Relaxed point defects in Ba3AgTeFO6 (P21/m)

Each is one defect in a periodic cell, named by the atoms that it adds and removes. Nearby atoms may have rearranged, and its site needn't be the most stable one. Unless it was free, the lattice is the bulk crystal's, which may come from another functional.

O in place of one Te atom (Ag8Ba24F8O49Te7, charge -3, atomic moments summing to 2.8 μB), loosely relaxed in r2SCAN:
96
Lattice="0 -11.8198 0 12.2485 0 -0.015 3.0425 -5.9099 11.0473" pbc="T T T"
F 2.522 -7.083 0.807
F 2.498 -1.782 0.822
F 9.045 -1.801 0.802
O 12.231 -10.345 0.902
F 9.048 -7.277 0.859
O 6.669 -10.373 1.26
O 6.506 -4.452 1.276
Ba 6.384 -7.395 1.389
O 12.266 -4.372 1.358
Ba 6.391 -1.443 1.389
Ba 2.824 -4.439 1.551
Ba 9.237 -4.442 1.623
Ba 12.251 -7.702 1.663
Ba 12.224 -1.192 1.678
Ba 2.579 -10.37 1.78
Ba 9.537 -10.325 1.774
O 4.786 -8.984 2.722
O 4.804 -11.721 2.813
O 4.757 -3.053 2.808
O 4.777 -5.806 2.878
Te 6.093 -10.329 3.163
O 10.849 -5.822 3.228
Te 6.067 -4.414 3.214
Te 12.2 -4.45 3.341
O 10.828 -3.098 3.347
Ag 3.221 -13.401 3.412
Ag 3.24 -7.311 3.408
O 1.324 -5.797 3.396
Ag 9.061 -13.389 3.534
O 1.65 -12.014 3.55
O 10.564 -11.957 3.473
O 7.413 -8.944 3.512
O 1.662 -8.701 3.542
O 10.575 -8.729 3.495
Ag 9.069 -7.283 3.547
O 7.436 -5.753 3.539
O 1.314 -3.095 3.496
O 7.404 -3.039 3.478
O 7.435 -11.675 3.572
O 12.231 -10.336 4.083
O 5.557 -10.277 5.028
O 5.587 -4.368 5.063
Ba 12.269 -13.2 5.321
Ba 12.286 -7.49 5.303
O 12.064 -4.546 5.268
O 12.173 -10.386 5.432
Ba 2.866 -10.339 5.439
Ba 9.345 -10.349 5.405
Ba 6.094 -13.241 5.476
Ba 6.097 -7.424 5.491
Ba 2.894 -4.432 5.569
Ba 9.304 -4.441 5.635
O 3.361 -13.257 5.787
O 3.339 -7.368 5.789
O 9.416 -13.417 5.896
O 9.398 -7.373 5.893
Ag 6.117 -10.338 7.279
Ag 6.103 -4.417 7.345
O 13.968 -14.606 7.518
O 13.974 -6.026 7.532
Ag 12.216 -4.384 7.538
O 7.794 -11.978 7.608
O 14.002 -11.881 7.572
O 13.976 -8.754 7.562
O 7.782 -6.015 7.637
O 7.83 -14.7 7.708
Te 3.116 -13.258 7.678
O 7.798 -8.734 7.673
Te 3.107 -7.392 7.682
O 4.457 -14.648 7.821
Te 9.186 -13.316 7.774
Ag 12.219 -10.296 7.772
Te 9.167 -7.365 7.773
O 4.458 -6.012 7.834
O 4.488 -11.915 7.887
O 10.525 -11.919 7.91
O 4.471 -8.746 7.861
O 10.527 -14.679 8.046
O 10.53 -8.727 7.994
O 10.481 -5.96 7.959
Ba 12.361 -7.261 9.349
Ba 6.126 -13.342 9.418
Ba 12.381 -13.293 9.367
Ba 6.111 -7.327 9.43
Ba 2.973 -16.239 9.492
Ba 8.99 -10.347 9.549
O 2.915 -13.289 9.647
Ba 3.086 -10.329 9.601
O 2.906 -7.387 9.648
Ba 9.046 -16.254 9.668
O 8.96 -13.235 9.761
O 8.946 -7.356 9.762
F 6.297 -10.355 10.048
F 12.47 -16.369 10.129
F 6.357 -16.283 10.218
F 12.685 -10.58 10.166

Ag in place of one O atom (Ag9Ba24F8O47Te8, charge +1), loosely relaxed in r2SCAN:
96
Lattice="0 -11.8198 0 12.2485 0 -0.015 3.0425 -5.9099 11.0473" pbc="T T T"
F 8.944 -1.355 0.81
F 2.946 -7.35 0.907
F 8.823 -7.197 0.874
F 2.732 -1.18 0.994
O 12.606 -10.57 1.295
O 6.103 -10.392 1.345
O 6.392 -4.639 1.296
O 12.415 -4.447 1.311
Ba 6.17 -7.436 1.447
Ba 12.419 -7.361 1.405
Ba 6.249 -1.478 1.41
Ba 12.278 -1.493 1.426
Ba 9.075 -10.461 1.564
Ba 3.023 -4.622 1.611
Ba 9.139 -4.556 1.628
Ba 3.085 -10.303 1.672
O 10.903 -9.019 2.668
O 4.788 -3.151 2.841
O 10.934 -5.877 3.129
O 10.844 -11.756 3.158
O 4.795 -5.866 3.189
O 10.849 -3.119 3.179
O 7.46 -11.759 3.336
Te 6.128 -10.372 3.34
Te 12.185 -10.308 3.26
O 7.502 -9.018 3.273
O 1.324 -8.891 3.35
Te 6.128 -4.478 3.258
Te 12.232 -4.468 3.298
O 7.461 -3.081 3.302
Ag 3.253 -13.538 3.393
Ag 9.172 -13.334 3.432
O 4.741 -11.72 3.354
O 4.782 -8.982 3.364
O 1.385 -5.783 3.441
O 1.311 -3.046 3.441
Ag 9.316 -7.546 3.484
O 7.512 -5.796 3.552
Ag 3.059 -7.4 3.698
Ag 1.622 -11.867 4.524
O 11.571 -9.853 5.08
O 5.814 -4.249 5.14
O 11.998 -4.504 5.212
O 6.189 -10.328 5.272
Ba 6.327 -7.389 5.425
Ba 11.742 -13.703 5.547
Ba 6.164 -13.305 5.459
Ba 12.204 -7.324 5.508
Ba 9.079 -4.555 5.585
Ba 3.01 -4.409 5.603
Ba 9.048 -10.405 5.655
O 9.053 -13.398 5.802
O 3.103 -12.893 5.782
Ba 3.601 -10.002 5.801
O 9.262 -7.353 5.786
O 3.584 -7.155 5.98
Ag 12.567 -10.655 6.743
Ag 6.017 -4.541 7.429
O 13.834 -14.493 7.481
O 14.055 -8.649 7.504
O 4.314 -14.574 7.592
Ag 12.241 -4.474 7.582
O 7.735 -14.763 7.721
O 10.455 -14.745 7.728
Te 9.081 -13.374 7.73
Te 2.986 -13.185 7.704
O 10.452 -12.018 7.697
Ag 6.142 -10.348 7.72
O 7.833 -8.769 7.654
O 10.543 -8.827 7.731
Te 9.223 -7.436 7.706
O 7.861 -6.046 7.704
O 14.033 -5.926 7.657
O 7.711 -12.027 7.754
Te 3.141 -7.288 7.849
O 10.591 -6.077 7.799
O 4.356 -11.836 7.933
O 13.888 -11.805 7.928
O 4.477 -8.685 8.044
O 4.447 -5.936 8.267
Ba 12.262 -7.574 9.311
Ba 6.071 -13.45 9.366
Ba 12.167 -13.264 9.377
Ba 6.279 -7.376 9.517
Ba 9.121 -16.295 9.555
Ba 9.226 -10.388 9.556
Ba 2.906 -10.265 9.638
Ba 2.906 -16.158 9.652
O 2.95 -13.382 9.682
O 9.102 -13.384 9.705
O 9.154 -7.448 9.705
O 2.766 -7.43 9.792
F 12.422 -15.954 10.096
F 12.367 -10.252 10.091
F 6.43 -16.1 10.174
F 6.555 -10.07 10.213

Ag in place of one O atom (Ag9Ba24F8O47Te8, charge +3), loosely relaxed in r2SCAN:
96
Lattice="0 -11.8198 0 12.2485 0 -0.015 3.0425 -5.9099 11.0473" pbc="T T T"
F 9.096 -7.45 0.924
F 9.307 -1.118 0.86
F 2.67 -7.413 0.989
F 2.768 -1.003 0.966
O 6.566 -4.601 1.23
Ba 6.71 -1.589 1.186
O 6.33 -10.507 1.274
O 12.236 -4.679 1.336
O 12.248 -10.312 1.411
Ba 6.342 -7.283 1.35
Ba 12.249 -1.34 1.421
Ba 12.235 -7.397 1.507
Ba 9.313 -10.313 1.625
Ba 2.946 -4.631 1.562
Ba 9.282 -4.585 1.642
Ba 2.885 -10.233 1.658
O 4.85 -3.106 2.524
O 4.917 -8.873 2.907
O 1.345 -3.05 2.908
Ag 4.264 -12.993 3.046
O 4.819 -5.792 3.03
O 10.878 -3.03 3.065
Te 6.161 -10.285 3.153
Te 6.156 -4.412 3.173
O 10.837 -8.935 3.326
Te 12.236 -4.385 3.301
O 7.518 -3.053 3.296
O 7.356 -11.736 3.448
O 10.836 -11.655 3.385
Te 12.215 -10.298 3.416
O 1.308 -8.903 3.431
Ag 9.201 -13.305 3.509
O 1.336 -11.638 3.469
Ag 9.161 -7.379 3.531
O 7.493 -5.769 3.543
O 10.898 -5.758 3.498
O 1.373 -5.713 3.549
Ag 3.143 -7.41 3.557
O 7.446 -9.059 3.764
O 4.788 -11.204 4.074
Ag 2.24 -13.843 4.426
O 5.74 -4.199 5.033
O 12.225 -4 5.17
O 12.129 -10.243 5.332
Ba 12.231 -7.379 5.462
Ba 6.199 -7.197 5.549
Ba 6.241 -13.376 5.609
Ba 11.863 -13.135 5.63
Ba 9.312 -10.251 5.639
Ba 9.292 -4.429 5.558
Ba 2.776 -10.349 5.694
Ba 3.095 -4.672 5.681
O 9.169 -13.228 5.828
O 3.366 -7.481 5.837
O 9.368 -7.293 5.801
O 3.447 -13.065 5.878
Ag 12.285 -4.448 7.426
O 14.049 -14.683 7.549
Ag 6.091 -10.336 7.482
Ag 6.12 -4.417 7.452
O 7.835 -8.713 7.582
O 7.825 -5.992 7.648
O 14.056 -6.048 7.618
O 7.762 -14.621 7.698
O 13.925 -11.978 7.692
O 7.765 -11.883 7.72
Ag 12.238 -10.331 7.691
O 14.013 -8.752 7.692
Te 9.214 -7.347 7.699
O 4.492 -14.626 7.844
O 10.485 -14.646 7.763
Te 3.11 -13.286 7.778
Te 9.129 -13.267 7.75
O 10.514 -11.919 7.819
O 10.566 -8.714 7.789
Te 3.169 -7.433 7.751
O 4.53 -6.057 7.819
O 10.551 -5.951 7.841
O 4.502 -8.813 7.927
O 4.415 -11.882 8.015
Ba 12.365 -7.32 9.321
Ba 12.306 -13.442 9.358
Ba 9.044 -16.232 9.513
Ba 6.134 -13.299 9.488
Ba 9.119 -10.299 9.545
Ba 6.201 -7.393 9.494
Ba 3.089 -16.244 9.567
Ba 2.965 -10.329 9.646
O 9.072 -13.284 9.727
O 3.036 -7.36 9.72
O 9.083 -7.378 9.682
O 2.914 -13.374 9.752
F 12.584 -16.136 10.106
F 6.416 -10.227 10.104
F 6.281 -16.085 10.156
F 12.468 -9.984 10.186

Ag in place of one O atom (Ag9Ba24F8O47Te8, charge -1), loosely relaxed in r2SCAN:
96
Lattice="0 -11.8198 0 12.2485 0 -0.015 3.0425 -5.9099 11.0473" pbc="T T T"
Ag 12.433 -10.331 0.737
F 8.872 -7.262 0.849
F 8.871 -1.675 0.841
F 2.716 -7.135 0.867
F 2.706 -1.714 0.866
O 6.316 -10.348 1.33
O 6.261 -4.438 1.32
O 12.377 -4.432 1.33
Ba 6.208 -7.388 1.466
Ba 12.308 -7.279 1.527
Ba 12.298 -1.584 1.525
Ba 6.22 -1.481 1.467
Ba 2.953 -4.427 1.62
Ba 9.103 -4.434 1.628
Ba 3.128 -10.363 1.749
Ba 9.132 -10.322 1.698
O 4.72 -5.8 3.144
O 4.724 -3.065 3.14
O 4.816 -11.738 3.189
O 4.799 -8.964 3.182
O 10.83 -5.796 3.162
O 10.833 -3.07 3.178
O 10.77 -11.803 3.253
Te 6.139 -10.344 3.333
O 10.787 -8.877 3.279
Te 6.071 -4.435 3.309
O 7.51 -11.699 3.43
Te 12.204 -10.348 3.431
O 7.492 -8.97 3.426
O 7.432 -5.798 3.429
Te 12.175 -4.437 3.354
O 7.431 -3.07 3.429
Ag 3.079 -13.323 3.497
O 1.425 -11.802 3.497
O 1.435 -8.914 3.527
Ag 3.076 -7.373 3.483
O 1.299 -5.79 3.485
O 1.302 -3.089 3.495
Ag 9.155 -13.334 3.556
Ag 9.157 -7.351 3.562
O 5.956 -10.34 5.238
O 5.853 -4.433 5.209
O 11.911 -4.448 5.246
O 12.011 -10.367 5.316
Ba 12.207 -13.278 5.441
Ba 12.206 -7.416 5.445
Ba 3.07 -4.446 5.417
Ba 6.121 -13.281 5.482
Ba 3.04 -10.335 5.527
Ba 6.124 -7.408 5.483
Ba 9.165 -10.346 5.602
Ba 9.137 -4.434 5.609
O 3.374 -13.092 5.765
O 3.374 -7.55 5.76
O 9.414 -13.284 5.887
O 9.409 -7.397 5.885
O 13.913 -14.539 7.326
O 13.904 -6.146 7.339
Ag 6.104 -10.348 7.545
Ag 6.106 -4.435 7.538
Ag 12.185 -4.433 7.491
O 7.845 -14.7 7.634
Te 3.086 -13.219 7.638
O 13.979 -11.852 7.6
Ag 12.187 -10.344 7.604
O 13.982 -8.828 7.575
Te 3.083 -7.46 7.636
O 7.84 -5.993 7.64
O 4.422 -14.635 7.676
O 7.79 -11.968 7.662
O 7.792 -8.724 7.659
O 4.418 -6.047 7.699
Te 9.182 -13.305 7.785
Te 9.181 -7.383 7.78
O 10.56 -14.65 7.942
O 4.454 -8.775 7.925
O 10.556 -6.039 7.941
O 4.457 -11.907 7.955
O 10.499 -11.907 7.989
O 10.501 -8.781 7.978
Ba 2.789 -16.249 8.986
Ba 6.116 -13.411 9.412
Ba 12.337 -13.279 9.377
Ba 12.334 -7.406 9.375
Ba 6.117 -7.291 9.41
Ba 9.185 -16.254 9.631
O 2.861 -13.38 9.604
Ba 3.024 -10.338 9.581
Ba 8.997 -10.342 9.609
O 2.857 -7.332 9.605
O 8.956 -13.327 9.772
O 8.961 -7.366 9.768
F 12.298 -16.275 10.107
F 6.323 -10.313 10.138
F 6.606 -16.254 10.231
F 12.615 -10.354 10.154

Ag in place of one O atom (Ag9Ba24F8O47Te8, charge +2, atomic moments summing to 0.7 μB), relaxed in r2SCAN:
96
Lattice="0 -11.8198 0 12.2485 0 -0.015 3.0425 -5.9099 11.0473" pbc="T T T"
F 2.596 -0.93 0.848
F 9.208 -7.368 0.923
F 9.359 -1.12 0.864
F 2.641 -7.434 0.959
O 6.682 -4.715 1.203
Ba 6.752 -1.458 1.203
O 12.239 -10.309 1.417
Ba 6.391 -7.405 1.445
O 12.163 -4.657 1.355
Ba 12.242 -1.336 1.432
O 6.189 -10.414 1.469
Ba 12.213 -7.412 1.515
Ba 2.925 -4.7 1.505
Ba 9.271 -10.284 1.683
Ba 2.965 -10.243 1.697
Ba 9.313 -4.553 1.661
O 4.887 -3.181 2.263
O 1.391 -3.083 2.874
Ag 4.325 -13.174 2.953
O 4.846 -5.812 2.954
Te 6.163 -4.424 3.095
O 7.484 -3.026 3.231
O 10.922 -3 3.212
O 4.964 -8.713 3.309
Te 12.266 -4.384 3.322
O 10.812 -11.644 3.401
Te 6.144 -10.261 3.401
Te 12.217 -10.309 3.415
O 1.332 -8.937 3.447
O 10.868 -8.924 3.356
Ag 9.178 -13.294 3.519
O 7.344 -11.81 3.524
O 1.306 -11.671 3.461
O 7.666 -9.023 3.499
Ag 3.117 -7.37 3.526
O 1.364 -5.765 3.468
Ag 9.195 -7.322 3.551
O 7.495 -5.72 3.637
O 10.903 -5.722 3.577
O 4.474 -11.283 3.661
Ag 2.247 -13.78 4.375
O 5.626 -4.109 4.919
O 12.424 -4.038 5.194
O 12.141 -10.264 5.34
Ba 12.275 -7.395 5.467
Ba 6.133 -7.243 5.474
Ba 6.239 -13.377 5.595
Ba 11.861 -13.157 5.622
Ba 2.815 -10.346 5.643
Ba 9.318 -10.235 5.623
Ba 9.293 -4.451 5.594
Ba 3.027 -4.612 5.709
O 9.179 -13.257 5.849
O 3.255 -7.382 5.83
O 9.436 -7.306 5.839
O 3.441 -13.066 5.89
Ag 6.113 -4.437 7.336
Ag 6.096 -10.344 7.371
Ag 12.253 -4.445 7.475
O 14.03 -14.655 7.584
O 7.831 -8.718 7.565
O 7.834 -5.984 7.643
O 7.772 -14.656 7.696
O 7.762 -11.914 7.743
O 13.961 -11.945 7.715
Ag 12.235 -10.341 7.685
O 13.995 -8.739 7.669
Te 3.146 -7.411 7.741
Te 9.208 -7.355 7.727
O 14.027 -6.023 7.699
O 4.473 -14.655 7.843
O 10.493 -14.663 7.787
Te 3.118 -13.28 7.785
Te 9.132 -13.286 7.77
O 10.511 -11.932 7.843
O 4.486 -8.795 7.813
O 4.504 -6.03 7.826
O 10.55 -8.735 7.863
O 10.548 -5.964 7.915
O 4.456 -11.899 8.003
Ba 12.37 -7.358 9.341
Ba 12.315 -13.405 9.377
Ba 6.133 -13.349 9.474
Ba 6.174 -7.408 9.458
Ba 3.081 -16.24 9.61
Ba 9.022 -16.234 9.559
Ba 3.009 -10.32 9.625
Ba 9.085 -10.321 9.584
O 9.066 -13.329 9.747
O 3.053 -7.412 9.712
O 9.032 -7.381 9.708
O 2.95 -13.365 9.761
F 12.556 -16.076 10.144
F 6.336 -10.185 10.051
F 6.339 -16.055 10.152
F 12.553 -10.009 10.192

Ag in place of one Ba atom (Ag9Ba23F8O48Te8, charge -1), loosely relaxed in r2SCAN:
96
Lattice="0 -11.8198 0 12.2485 0 -0.015 3.0425 -5.9099 11.0473" pbc="T T T"
F 8.823 -7.373 0.893
F 2.852 -6.987 0.863
F 2.846 -1.894 0.857
F 8.83 -1.527 0.893
O 6.43 -10.362 1.241
O 6.225 -4.438 1.347
O 12.476 -4.435 1.326
O 0.538 -10.345 1.426
Ba 6.151 -7.349 1.429
Ba 6.155 -1.517 1.431
Ba 12.489 -7.406 1.469
Ba 12.486 -1.469 1.465
Ba 9.062 -10.336 1.581
Ba 9.153 -4.429 1.637
Ba 3.058 -4.438 1.655
Ag 2.866 -10.347 1.887
O 4.659 -9.003 2.83
O 4.676 -11.704 2.874
O 10.879 -11.707 2.89
O 10.882 -8.979 2.901
O 10.913 -5.821 3.11
O 10.915 -3.047 3.115
Te 5.994 -10.342 3.181
Te 12.195 -10.346 3.317
O 4.787 -5.812 3.279
Te 6.136 -4.431 3.347
Te 12.245 -4.436 3.309
O 4.782 -3.056 3.271
Ag 3.05 -13.179 3.432
O 7.344 -8.958 3.43
Ag 3.057 -7.515 3.441
O 7.514 -5.791 3.407
O 7.508 -3.064 3.399
Ag 9.228 -13.23 3.533
O 7.36 -11.705 3.456
Ag 9.226 -7.452 3.531
O 1.373 -5.795 3.483
O 1.373 -3.077 3.486
O 1.227 -11.734 3.722
O 1.23 -8.962 3.727
O 5.617 -10.318 5.073
O 11.628 -10.353 5.16
O 11.969 -4.44 5.215
O 6.018 -4.427 5.258
Ba 6.073 -13.316 5.438
Ba 6.077 -7.369 5.447
Ba 12.257 -13.351 5.499
Ba 2.976 -10.343 5.54
Ba 12.256 -7.339 5.496
Ba 9.042 -10.342 5.556
Ba 3.08 -4.432 5.56
Ba 9.155 -4.431 5.588
O 3.255 -13.288 5.798
O 3.256 -7.403 5.797
O 9.497 -13.33 5.854
O 9.493 -7.365 5.852
Ag 6.089 -10.34 7.375
Ag 12.202 -10.342 7.404
O 13.98 -14.669 7.618
O 7.822 -14.64 7.597
O 7.85 -11.922 7.573
O 13.96 -11.934 7.634
O 7.848 -8.766 7.579
O 13.963 -8.758 7.639
O 7.821 -6.047 7.589
O 13.97 -6.025 7.606
Ag 6.122 -4.431 7.564
Ag 12.223 -4.432 7.557
Te 3.086 -13.297 7.706
Te 3.085 -7.389 7.704
O 4.45 -14.655 7.817
Te 9.21 -13.301 7.753
O 4.433 -11.919 7.848
Te 9.208 -7.387 7.752
O 4.44 -6.021 7.807
O 4.437 -8.757 7.857
O 10.522 -14.695 8.01
O 10.559 -11.942 7.975
O 10.559 -8.742 7.976
O 10.519 -5.991 8.002
Ba 6.15 -13.28 9.407
Ba 12.353 -13.313 9.416
Ba 6.147 -7.388 9.409
Ba 12.351 -7.371 9.417
Ba 3.187 -16.251 9.632
Ba 8.914 -16.254 9.629
Ba 3.036 -10.339 9.582
Ba 9.044 -10.34 9.575
O 2.973 -13.306 9.712
O 8.922 -13.273 9.729
O 2.968 -7.364 9.711
O 8.922 -7.403 9.728
F 6.182 -16.294 10.136
F 6.342 -10.358 10.082
F 12.598 -10.349 10.132
F 12.794 -16.259 10.166

Ba in place of one O atom (Ag8Ba25F8O47Te8, charge +4), loosely relaxed in r2SCAN:
96
Lattice="0 -11.8198 0 12.2485 0 -0.015 3.0425 -5.9099 11.0473" pbc="T T T"
F 2.47 -7.489 0.709
F 9.027 -7.451 0.935
F 9.154 -1.163 0.925
F 3.905 -0.638 0.945
Ba 2.91 -5.082 1.238
Ba 6.454 -1.678 1.23
Ba 2.755 -9.947 1.349
O 6.246 -4.494 1.289
O 12.407 -4.523 1.346
O 6.452 -10.186 1.407
O 12.153 -10.238 1.357
Ba 6.232 -7.397 1.364
Ba 12.027 -7.383 1.392
Ba 11.955 -1.371 1.46
Ba 9.11 -4.679 1.632
Ba 9.236 -10.318 1.651
O 4.637 -5.795 3.038
O 10.647 -3.191 3.019
O 4.629 -9.243 3.094
O 4.91 -2.944 3.135
O 1.422 -11.49 3.241
O 7.162 -11.94 3.276
Te 6.208 -10.292 3.322
O 1.245 -8.732 3.253
O 7.331 -5.986 3.34
O 10.992 -5.882 3.287
Te 6.082 -4.52 3.269
Te 12.158 -4.354 3.311
O 0.94 -2.701 3.322
O 10.918 -11.637 3.42
Te 12.235 -10.217 3.362
O 10.792 -8.938 3.366
Ag 2.887 -3.286 3.428
O 7.536 -3.256 3.388
Ag 9.165 -13.29 3.507
Ba 3.691 -12.415 3.549
Ag 9.15 -7.362 3.559
O 1.515 -5.413 3.575
Ag 3.046 -7.362 3.718
O 7.494 -9.089 3.846
O 5.456 -10.896 4.972
O 5.85 -4.529 5.169
O 11.941 -4.212 5.203
O 12.343 -10.18 5.263
Ba 12.243 -13.236 5.541
Ba 12.155 -7.293 5.466
Ba 6.387 -13.531 5.562
Ba 9.268 -4.38 5.589
Ba 9.426 -10.308 5.658
Ba 6.241 -7.242 5.666
O 3.093 -13.309 5.758
O 9.314 -13.26 5.773
O 9.254 -7.178 5.811
Ba 2.867 -10.111 5.878
O 3.371 -7.376 6
Ba 3.144 -4.605 5.994
Ag 6.114 -10.315 7.225
Ag 12.265 -4.45 7.487
O 7.845 -14.633 7.606
O 7.85 -11.896 7.608
O 13.888 -11.947 7.635
Ag 12.25 -10.31 7.627
O 7.865 -8.735 7.608
O 10.601 -8.703 7.625
Ag 6.151 -4.448 7.566
O 13.968 -14.676 7.671
Te 3.051 -13.269 7.687
Te 9.218 -13.269 7.691
Te 9.224 -7.351 7.709
O 10.545 -14.653 7.794
O 4.437 -14.621 7.751
O 4.352 -11.854 7.769
O 10.583 -11.915 7.781
O 14.007 -8.714 7.796
O 7.814 -6.036 7.831
O 10.557 -5.962 7.848
O 14.043 -6.016 7.809
Te 3.165 -7.39 7.929
O 4.478 -8.792 8.024
O 4.515 -6.019 8.069
Ba 6.141 -13.243 9.229
Ba 12.271 -13.358 9.366
Ba 12.28 -7.368 9.372
Ba 9.168 -10.338 9.491
Ba 2.963 -16.154 9.644
Ba 9.136 -16.213 9.564
Ba 2.939 -10.365 9.646
Ba 6.286 -7.476 9.551
O 2.952 -13.268 9.68
O 9.089 -13.257 9.691
O 9.233 -7.5 9.681
O 2.998 -7.389 9.881
F 6.464 -15.848 10.009
F 6.479 -10.2 9.981
F 12.494 -16.078 10.162
F 12.389 -10.133 10.175

Ba in place of one O atom (Ag8Ba25F8O47Te8, charge +3, atomic moments summing to 0.8 μB), loosely relaxed in r2SCAN:
96
Lattice="0 -11.8198 0 12.2485 0 -0.015 3.0425 -5.9099 11.0473" pbc="T T T"
F 2.415 -7.523 0.673
F 9.093 -7.402 0.937
F 9.179 -1.194 0.896
F 3.829 -0.692 0.961
Ba 2.902 -5.136 1.219
O 6.512 -10.156 1.252
O 12.429 -4.544 1.349
O 6.277 -4.439 1.29
Ba 6.465 -1.594 1.27
O 12.164 -10.239 1.367
Ba 2.831 -9.931 1.405
Ba 6.26 -7.424 1.398
Ba 11.998 -7.397 1.397
Ba 11.987 -1.349 1.463
Ba 9.114 -4.658 1.63
Ba 9.203 -10.342 1.67
O 4.637 -5.729 3.03
O 10.681 -3.177 2.992
O 4.679 -9.002 3.067
Te 6.12 -10.37 3.228
O 4.95 -2.898 3.16
O 7.4 -11.883 3.32
O 1.433 -11.47 3.257
O 1.233 -8.719 3.257
O 7.345 -5.965 3.337
O 10.99 -5.869 3.3
Te 6.101 -4.49 3.265
Te 12.175 -4.355 3.312
O 0.983 -2.717 3.313
O 10.949 -11.643 3.44
Te 12.237 -10.208 3.365
O 10.78 -8.942 3.378
Ag 2.934 -3.343 3.401
O 7.565 -3.246 3.405
Ag 9.221 -13.307 3.497
Ag 9.116 -7.398 3.545
Ba 3.656 -12.446 3.593
O 1.52 -5.43 3.587
O 7.411 -9.119 3.748
Ag 3.072 -7.359 3.724
O 5.435 -10.869 5.018
O 5.863 -4.528 5.167
O 11.943 -4.188 5.199
O 12.351 -10.163 5.267
Ba 6.45 -13.473 5.518
Ba 12.242 -13.232 5.547
Ba 12.138 -7.311 5.463
Ba 9.347 -10.331 5.609
Ba 6.213 -7.309 5.578
Ba 9.254 -4.401 5.591
O 3.062 -13.329 5.797
O 9.323 -13.27 5.785
O 9.23 -7.211 5.796
Ba 2.88 -10.105 5.899
O 3.36 -7.367 6.016
Ba 3.151 -4.589 6.008
Ag 6.1 -10.316 7.177
Ag 6.146 -4.453 7.54
Ag 12.261 -4.461 7.482
O 7.837 -14.633 7.601
O 7.854 -11.901 7.608
Ag 12.232 -10.312 7.614
O 7.844 -8.747 7.615
O 10.577 -8.719 7.623
O 13.951 -14.686 7.702
Te 3.03 -13.277 7.72
Te 9.22 -13.276 7.701
O 13.868 -11.952 7.655
Te 9.205 -7.365 7.697
O 10.54 -14.668 7.802
O 4.412 -14.632 7.794
O 4.328 -11.862 7.81
O 10.587 -11.926 7.792
O 13.994 -8.708 7.803
O 7.805 -6.045 7.812
O 10.547 -5.979 7.811
O 14.04 -6.009 7.82
Te 3.156 -7.387 7.942
O 4.461 -8.795 8.043
O 4.503 -6.014 8.089
Ba 6.144 -13.258 9.217
Ba 12.257 -13.381 9.381
Ba 12.263 -7.364 9.365
Ba 9.163 -10.338 9.497
Ba 6.282 -7.475 9.542
Ba 9.128 -16.223 9.563
Ba 2.966 -16.16 9.677
O 2.914 -13.268 9.709
O 9.083 -13.265 9.693
Ba 2.921 -10.361 9.653
O 9.226 -7.494 9.68
O 2.983 -7.39 9.894
F 6.428 -15.879 10.023
F 6.473 -10.205 9.984
F 12.504 -16.097 10.165
F 12.385 -10.113 10.172

Ba in place of one Ag atom (Ag7Ba25F8O48Te8, charge +1), loosely relaxed in r2SCAN:
96
Lattice="0 -11.8198 0 12.2485 0 -0.015 3.0425 -5.9099 11.0473" pbc="T T T"
F 2.634 -7.542 0.831
F 2.608 -1.788 0.797
F 9.106 -7.495 1
F 9.148 -1.562 0.962
O 6.352 -10.254 1.283
O 12.261 -10.272 1.272
O 6.421 -4.43 1.31
O 12.257 -4.403 1.31
Ba 12.201 -7.385 1.416
Ba 6.328 -1.483 1.401
Ba 12.226 -1.474 1.411
Ba 6.349 -7.4 1.464
Ba 3.013 -10.247 1.578
Ba 2.94 -4.41 1.632
Ba 9.187 -4.443 1.607
Ba 9.238 -10.239 1.687
O 4.795 -11.706 3.026
O 4.802 -5.822 3
O 4.804 -3.047 3.017
O 1.393 -11.701 3.18
O 10.91 -11.696 3.233
O 4.797 -8.958 3.171
O 10.838 -5.815 3.224
Ag 3.112 -13.289 3.342
O 7.516 -11.702 3.319
Te 6.135 -10.344 3.254
Te 12.272 -10.33 3.262
O 1.395 -8.963 3.292
O 10.931 -8.945 3.304
O 1.316 -5.796 3.292
Te 6.129 -4.438 3.271
Te 12.189 -4.434 3.29
O 10.847 -3.056 3.261
Ag 3.108 -7.332 3.389
O 1.318 -3.075 3.365
O 7.512 -8.981 3.459
O 7.5 -5.807 3.458
O 7.488 -3.078 3.483
Ag 9.195 -13.285 3.674
Ag 9.215 -7.359 4.058
O 5.748 -4.452 5.139
O 5.951 -10.447 5.161
O 12.357 -10.411 5.166
O 12.127 -4.48 5.209
Ba 12.394 -13.308 5.301
Ba 12.442 -7.311 5.293
Ba 5.976 -13.341 5.42
Ba 5.958 -7.322 5.397
Ba 8.901 -10.444 5.51
Ba 3.102 -10.333 5.483
Ba 2.994 -4.383 5.558
Ba 9.239 -4.345 5.574
O 3.077 -13.257 5.687
O 3.037 -7.416 5.74
O 9.673 -13.164 5.993
O 9.936 -7.998 6.228
O 7.883 -6.22 7.201
Ag 6.205 -4.477 7.396
O 7.823 -14.673 7.456
Ag 6.09 -10.285 7.47
Ag 12.143 -4.363 7.49
O 13.956 -14.656 7.591
O 4.428 -14.628 7.61
Te 3.047 -13.268 7.607
O 7.783 -11.968 7.591
O 4.386 -11.883 7.643
O 13.915 -11.93 7.607
Ba 11.988 -10.204 7.61
O 4.466 -6.003 7.602
O 14.006 -5.885 7.603
O 4.35 -8.749 7.699
Te 3.056 -7.317 7.656
Te 9.152 -13.315 7.838
O 7.898 -8.863 7.809
O 13.881 -8.595 7.768
Te 9.203 -7.432 7.936
O 10.455 -5.963 8.026
O 10.472 -14.696 8.109
O 10.41 -11.973 8.353
O 10.445 -8.604 8.852
Ba 6.01 -13.301 9.333
Ba 6.021 -7.338 9.343
Ba 3.153 -16.189 9.507
Ba 12.403 -13.421 9.469
Ba 12.423 -6.971 9.506
Ba 8.893 -16.218 9.632
O 3.042 -13.292 9.603
Ba 3.129 -10.353 9.564
O 3.072 -7.239 9.647
O 8.688 -13.417 9.778
Ba 8.762 -10.449 9.768
O 8.589 -7.032 9.785
F 6.047 -16.297 10.028
F 5.985 -10.551 10.105
F 12.705 -16.152 10.172
F 12.798 -10.744 10.156
